Crystal record: FrLaO2 (P63/mmc)

This crystal was derived from FrYO2 (P63/mmc; itself a constructed crystal) by replacing Y by La.

Method
r2SCAN: meta-GGA DFT, gave the structure
HSE06: hybrid DFT, relaxed for itself
PBEsol: plane-wave DFT, relaxed for itself
HSE03+SOC: hybrid DFT, relaxed for itself

Computing times, on virtual CPUs of a shared AMD EPYC server
Method | k-points | One run
r2SCAN | 9×9×2 | 38 s on 1 CPU
PBEsol | 9×9×2 | 24 s on 1 CPU
r2SCAN+D3(BJ)-ATM | 9×9×2 | 31 s on 1 CPU
HSE06 | 7×7×2 | 64 s on 2 CPUs
HSE03+SOC | 7×7×2 | 2.7 min on 12 CPUs
One run is the wall time to compute the 8-atom cell from scratch, at fixed geometry with those k-points, plus any analysis of its bands, orbitals and charges, which differs between methods. Semilocal runs correct the energies, forces and stresses of HSE06 and HSE03+SOC for a coarse k-mesh, and a single run's time leaves them out.

HSE03 is the screened hybrid HSE with about the range that was first printed for it, which is shorter than HSE06's. The HSE06 k-mesh is coarse, which can put its gap about 0.05 eV off.

Properties
Property | r2SCAN | HSE06 | PBEsol | HSE03+SOC
Band gap (eV) | 3.32 | 4.13 | 2.77 | 3.80
Formation energy (eV/atom) | −2.736 | −2.539 | −2.563 | n/a
Volume per atom (Å³) | 21.88 | 21.74 | 21.15 | 21.74
Mean static permittivity | 22.4 | n/a | 23.1 | n/a
Bulk modulus (GPa) | n/a | 70 | 72 | n/a
Harmonic-mean electron mass (m_e) | 0.485 | 0.461 | 0.470 | n/a
Mean electronic permittivity | 4.04 | n/a | 4.49 | n/a
Shear modulus (GPa) | n/a | 30 | 29 | n/a
Debye temperature from elasticity (K) | n/a | 237 | 235 | n/a
Highest TO phonon at Γ (cm⁻¹) | 425 | 433 | 416 | 431

In r2SCAN the gap is direct; the valence edge is mainly O p; the conduction edge is mainly La d, Fr s and Fr d.

Stability
At 0 K, r2SCAN finds no imaginary vibration at the zone centre.

Structure
The crystal is hexagonal (P63/mmc). Its primitive cell in extended XYZ format, in Å:
8
Lattice="3.7982 0 0 -1.8991 3.2893 0 0 0 14.0079" pbc="T T T"
O 0 2.193 8.168
O 1.899 1.096 5.84
O 1.899 1.096 1.164
O 0 2.193 12.844
La 0 0 0
La 0 0 7.004
Fr 0 2.193 3.502
Fr 1.899 1.096 10.506

Fr has 6 O at 3.21 Å; La has 6 O at 2.48 Å.